Relaxed surfaces of Ba3Lu4O9 (R3)

Miller indices refer to the conventional cell with roughly a = 6.0 Å, c = 24.7 Å. A slab's termination, or an adsorbate's site, needn't be the most stable one. Unless it was free, the lattice is the bulk crystal's, which may come from another functional.

A (01-12) slab with F added as an adsorbate (6 Ba, 1 F, 8 Lu and 18 O atoms, net moment 1 μB), relaxed in r2SCAN with the first 18 atoms held:
33
Lattice="5.9994 0 0 0 8.9832 0 0 0 24.7884" pbc="T T F"
O 0.381 3.823 6.738
Ba 2.87 3.157 6.918
O 1.778 6.965 7.714
Lu 0.089 5.67 7.75
O 4.427 1.29 8.244
Lu 2.981 8.704 8.24
O 4.636 7.16 8.444
O 1.623 1.401 8.513
Lu 5.92 2.741 8.632
O 4.319 4.343 8.693
O 1.247 4.649 9.255
Lu 3 5.924 9.339
Ba 0 8.681 10.064
O 2.634 8.037 10.246
O 5.755 2.334 10.844
Ba 3 2.381 10.82
O 3.383 5.564 11.444
Ba 0 4.97 11.615
Lu 2.949 7.834 12.333
O 5.012 8.613 12.423
O 1.909 0.674 12.529
Lu 5.973 1.688 12.892
O 4.288 3.056 13.368
O 1.288 3.434 13.409
O 1.481 6.62 13.374
Lu 2.982 4.886 13.597
Lu 5.783 7.751 14.176
O 4.81 5.822 14.253
F 3.588 8.126 14.649
O 0.107 0.819 14.922
Ba 2.749 1.474 14.88
Ba 5.767 3.929 15.461
O 2.418 4.085 15.598

A (01-12) slab with F added as an adsorbate (6 Ba, 1 F, 8 Lu and 18 O atoms, net moment 1 μB), relaxed in r2SCAN with the first 18 atoms held:
33
Lattice="5.9994 0 0 0 8.9832 0 0 0 24.7884" pbc="T T F"
O 0.381 3.823 6.738
Ba 2.87 3.157 6.918
O 1.778 6.965 7.714
Lu 0.089 5.67 7.75
O 4.427 1.29 8.244
Lu 2.981 8.704 8.24
O 4.636 7.16 8.444
O 1.623 1.401 8.513
Lu 5.92 2.741 8.632
O 4.319 4.343 8.693
O 1.247 4.649 9.255
Lu 3 5.924 9.339
Ba 0 8.681 10.064
O 2.634 8.037 10.246
O 5.755 2.334 10.844
Ba 3 2.381 10.82
O 3.383 5.564 11.444
Ba 0 4.97 11.615
Lu 2.991 7.717 12.331
O 4.803 8.878 12.359
O 1.634 0.296 12.82
Lu 0.033 1.846 12.973
O 1.555 3.359 13.101
O 1.416 6.477 13.37
O 4.557 3.378 13.515
Lu 2.983 4.917 13.571
Lu 5.96 7.994 13.906
O 4.38 6.55 14.08
O 5.702 0.845 14.898
Ba 3.195 1.634 15.2
O 2.254 4.073 15.439
Ba 5.746 4.489 15.597
F 4.441 2.968 16.926

A (01-12) slab (6 Ba, 8 Lu and 18 O atoms), relaxed in r2SCAN with the first 13 atoms held:
32
Lattice="5.9994 0 0 0 8.9832 0 0 0 24.7884" pbc="T T F"
O 1.613 0.224 9.277
O 1.618 3.252 9.284
Lu 0 1.81 9.389
O 4.752 8.963 9.862
Lu 3 7.703 9.974
Ba 0 4.97 10.709
O 3.383 5.564 10.88
O 5.755 2.334 11.48
Ba 3 2.381 11.504
O 2.634 8.037 12.078
Ba 0 8.681 12.26
Lu 3 5.924 12.985
O 1.247 4.649 13.069
O 2.526 4.068 6.702
Ba 0.107 4.368 6.93
O 5.669 0.955 7.324
Ba 3.036 1.662 7.404
O 4.366 6.598 8.317
Lu 5.943 8.023 8.3
Lu 3.007 4.873 8.624
O 1.371 6.413 8.809
O 4.615 3.385 8.86
O 4.317 4.339 13.625
Lu 5.917 2.738 13.695
O 1.619 1.397 13.808
O 4.635 7.158 13.877
O 4.423 1.291 14.097
Lu 2.981 8.703 14.083
Lu 0.09 5.671 14.574
O 1.78 6.964 14.619
Ba 2.871 3.158 15.408
O 0.376 3.821 15.586

A (01-12) slab with H2O added as an adsorbate (6 Ba, 2 H, 8 Lu and 19 O atoms), relaxed in r2SCAN with the first 12 atoms held:
35
Lattice="5.9994 0 0 0 8.9832 0 0 0 24.7884" pbc="T T F"
O 0.376 3.821 6.702
Ba 2.871 3.158 6.88
Lu 0.09 5.671 7.714
O 1.78 6.964 7.669
O 4.423 1.291 8.191
Lu 2.981 8.703 8.205
O 4.635 7.158 8.412
O 1.619 1.397 8.481
Lu 5.917 2.738 8.593
O 4.317 4.339 8.663
O 1.247 4.649 9.219
Lu 3 5.924 9.304
Ba 0.016 8.719 9.932
O 2.64 8.079 10.188
Ba 2.96 2.411 10.821
O 5.755 2.371 10.763
O 3.294 5.553 11.426
Ba 5.934 4.987 11.549
Lu 2.999 7.712 12.279
O 4.827 8.864 12.263
O 1.667 0.328 12.825
Lu 0.012 1.856 12.875
O 1.439 3.41 13.097
O 4.449 3.321 13.41
O 1.413 6.5 13.379
Lu 2.925 4.918 13.57
Lu 5.954 8.017 13.848
O 4.407 6.541 13.952
O 5.63 0.881 14.833
Ba 3.156 1.661 15.038
Ba 5.863 4.459 15.392
O 2.448 4.343 15.659
H 3.019 4.137 16.426
O 4.385 3.16 16.995
H 4.575 2.792 17.859

A (01-12) slab with H2O added as an adsorbate (6 Ba, 2 H, 8 Lu and 19 O atoms), relaxed in r2SCAN with the first 11 atoms held:
35
Lattice="5.9994 0 0 0 8.9832 0 0 0 24.7884" pbc="T T F"
O 2.526 4.068 6.702
Ba 0.107 4.368 6.93
O 5.669 0.955 7.324
Ba 3.036 1.662 7.404
O 4.366 6.598 8.317
Lu 5.943 8.023 8.3
Lu 3.007 4.873 8.624
O 1.371 6.413 8.809
O 4.615 3.385 8.86
O 1.613 0.224 9.277
O 1.618 3.252 9.284
Lu 0.034 1.821 9.39
Lu 3.004 7.675 9.915
O 4.808 8.9 9.899
Ba 5.977 4.972 10.715
O 3.276 5.556 10.825
O 5.776 2.313 11.507
Ba 3.01 2.452 11.488
O 2.673 8.127 12.012
Ba 0.054 8.693 12.289
Lu 2.977 5.909 12.912
O 1.221 4.619 13.101
O 4.377 4.345 13.517
Lu 0.012 2.739 13.607
O 1.707 1.448 13.725
O 4.607 7.166 13.764
Lu 3.013 8.737 14.025
O 4.507 1.318 14.183
O 1.682 7.058 14.47
Lu 5.962 5.772 14.616
Ba 3.129 3.223 15.431
O 0.511 3.703 15.651
H 5.988 3.953 16.426
O 4.642 5.349 16.394
H 4.191 6.05 16.867

A (01-12) slab with H2O added as an adsorbate (6 Ba, 2 H, 8 Lu and 19 O atoms), relaxed in r2SCAN with the first 11 atoms held:
35
Lattice="5.9994 0 0 0 8.9832 0 0 0 24.7884" pbc="T T F"
O 2.526 4.068 6.702
Ba 0.107 4.368 6.93
O 5.669 0.955 7.324
Ba 3.036 1.662 7.404
O 4.366 6.598 8.317
Lu 5.943 8.023 8.3
Lu 3.007 4.873 8.624
O 1.371 6.413 8.809
O 4.615 3.385 8.86
O 1.613 0.224 9.277
O 1.618 3.252 9.284
Lu 0.037 1.834 9.402
O 4.79 8.888 9.927
Lu 2.978 7.67 9.961
Ba 5.973 5.006 10.637
O 3.325 5.538 10.839
O 5.779 2.381 11.482
Ba 3.03 2.457 11.512
O 2.526 7.987 12.109
Ba 0.006 8.718 12.296
Lu 2.985 5.923 12.898
O 1.079 4.878 12.967
Lu 5.958 2.768 13.631
O 4.256 4.337 13.65
O 1.69 1.507 13.666
O 4.515 1.287 13.916
O 4.546 7.162 13.92
Lu 3.052 8.835 14.191
Lu 5.918 5.607 14.559
O 1.745 6.904 14.835
O 0.396 3.813 15.545
Ba 2.877 2.97 15.591
H 2.091 6.989 15.733
O 2.799 0.391 16.297
H 1.996 0.203 16.789

A (01-12) slab with H2O added as an adsorbate (6 Ba, 2 H, 8 Lu and 19 O atoms), relaxed in r2SCAN with the first 12 atoms held:
35
Lattice="5.9994 0 0 0 8.9832 0 0 0 24.7884" pbc="T T F"
O 0.376 3.821 6.702
Ba 2.871 3.158 6.88
Lu 0.09 5.671 7.714
O 1.78 6.964 7.669
O 4.423 1.291 8.191
Lu 2.981 8.703 8.205
O 4.635 7.158 8.412
O 1.619 1.397 8.481
Lu 5.917 2.738 8.593
O 4.317 4.339 8.663
O 1.247 4.649 9.219
Lu 3 5.924 9.304
Ba 5.997 8.714 9.995
O 2.649 8.114 10.207
Ba 2.966 2.39 10.775
O 5.841 2.354 10.764
O 3.27 5.536 11.395
Ba 5.906 4.974 11.525
Lu 2.998 7.729 12.309
O 4.776 8.932 12.348
Lu 5.943 1.826 12.916
O 1.658 0.32 12.985
O 4.349 3.299 13.252
O 1.349 3.419 13.315
O 1.344 6.461 13.292
Lu 2.91 4.919 13.482
O 4.367 6.529 13.839
Lu 5.973 7.986 14.077
O 5.498 1.009 14.898
Ba 3.013 1.636 14.858
Ba 5.875 4.665 15.251
O 2.907 4.335 15.718
O 0.428 7.07 16.068
H 2.844 5.073 16.332
H 0.136 7.621 16.797

A (01-12) slab (6 Ba, 8 Lu and 18 O atoms), relaxed in r2SCAN with the first 12 atoms held:
32
Lattice="5.9994 0 0 0 8.9832 0 0 0 24.7884" pbc="T T F"
O 0.376 3.821 6.702
Ba 2.871 3.158 6.88
Lu 0.09 5.671 7.714
O 1.78 6.964 7.669
O 4.423 1.291 8.191
Lu 2.981 8.703 8.205
O 4.635 7.158 8.412
O 1.619 1.397 8.481
Lu 5.917 2.738 8.593
O 4.317 4.339 8.663
O 1.247 4.649 9.219
Lu 3 5.924 9.304
Ba 0.013 8.714 9.943
O 2.645 8.065 10.197
O 5.748 2.354 10.737
Ba 2.966 2.506 10.774
O 3.283 5.551 11.431
Ba 5.952 4.997 11.569
Lu 3.006 7.648 12.303
O 4.805 8.859 12.327
O 1.632 0.254 12.841
Lu 0.004 1.828 12.821
O 1.481 3.359 13.015
O 4.508 3.32 13.338
O 1.413 6.446 13.517
Lu 2.986 4.874 13.686
Lu 5.966 8.026 13.919
O 4.422 6.54 13.964
Ba 3.021 1.633 14.828
O 5.701 0.97 14.881
Ba 0.089 4.313 15.306
O 2.516 4.009 15.581

A (01-12) slab with NH3 added as an adsorbate (6 Ba, 3 H, 8 Lu, 1 N and 18 O atoms), relaxed in r2SCAN with the first 12 atoms held:
36
Lattice="5.9994 0 0 0 8.9832 0 0 0 24.7884" pbc="T T F"
O 0.376 3.821 6.702
Ba 2.871 3.158 6.88
Lu 0.09 5.671 7.714
O 1.78 6.964 7.669
O 4.423 1.291 8.191
Lu 2.981 8.703 8.205
O 4.635 7.158 8.412
O 1.619 1.397 8.481
Lu 5.917 2.738 8.593
O 4.317 4.339 8.663
O 1.247 4.649 9.219
Lu 3 5.924 9.304
Ba 0.003 8.711 9.965
O 2.651 8.077 10.201
O 5.767 2.336 10.731
Ba 2.972 2.542 10.757
O 3.278 5.544 11.421
Ba 5.945 4.98 11.581
Lu 2.998 7.648 12.309
O 4.748 8.927 12.437
Lu 5.991 1.798 12.813
O 1.589 0.215 12.89
O 1.484 3.334 13.027
O 4.487 3.324 13.286
O 1.373 6.429 13.441
Lu 2.964 4.872 13.687
O 4.367 6.56 13.926
Lu 5.98 7.955 13.995
Ba 3.016 1.627 14.737
O 5.767 1.174 14.968
Ba 0.073 4.085 15.349
O 2.54 3.991 15.592
H 0.068 8.974 16.258
N 0.202 7.951 16.47
H 5.436 7.627 17.048
H 1.062 7.791 16.978

A (01-12) slab with NH3 added as an adsorbate (6 Ba, 3 H, 8 Lu, 1 N and 18 O atoms), relaxed in r2SCAN with the first 12 atoms held:
36
Lattice="5.9994 0 0 0 8.9832 0 0 0 24.7884" pbc="T T F"
O 0.376 3.821 6.702
Ba 2.871 3.158 6.88
Lu 0.09 5.671 7.714
O 1.78 6.964 7.669
O 4.423 1.291 8.191
Lu 2.981 8.703 8.205
O 4.635 7.158 8.412
O 1.619 1.397 8.481
Lu 5.917 2.738 8.593
O 4.317 4.339 8.663
O 1.247 4.649 9.219
Lu 3 5.924 9.304
Ba 0.012 8.714 9.945
O 2.642 8.069 10.197
O 5.752 2.354 10.74
Ba 2.972 2.491 10.767
O 3.281 5.556 11.43
Ba 5.958 4.988 11.569
Lu 3.003 7.652 12.304
O 4.798 8.869 12.321
Lu 0.011 1.838 12.83
O 1.629 0.251 12.853
O 1.517 3.336 13.001
O 4.522 3.335 13.339
O 1.397 6.44 13.508
Lu 2.978 4.871 13.666
Lu 5.955 8.028 13.911
O 4.396 6.556 13.965
Ba 3.034 1.636 14.808
O 5.673 0.957 14.879
Ba 0.06 4.383 15.344
O 2.551 4.046 15.604
H 3.516 4.685 16.93
N 4.283 5.018 17.571
H 4.111 6.001 17.752
H 4.165 4.548 18.461
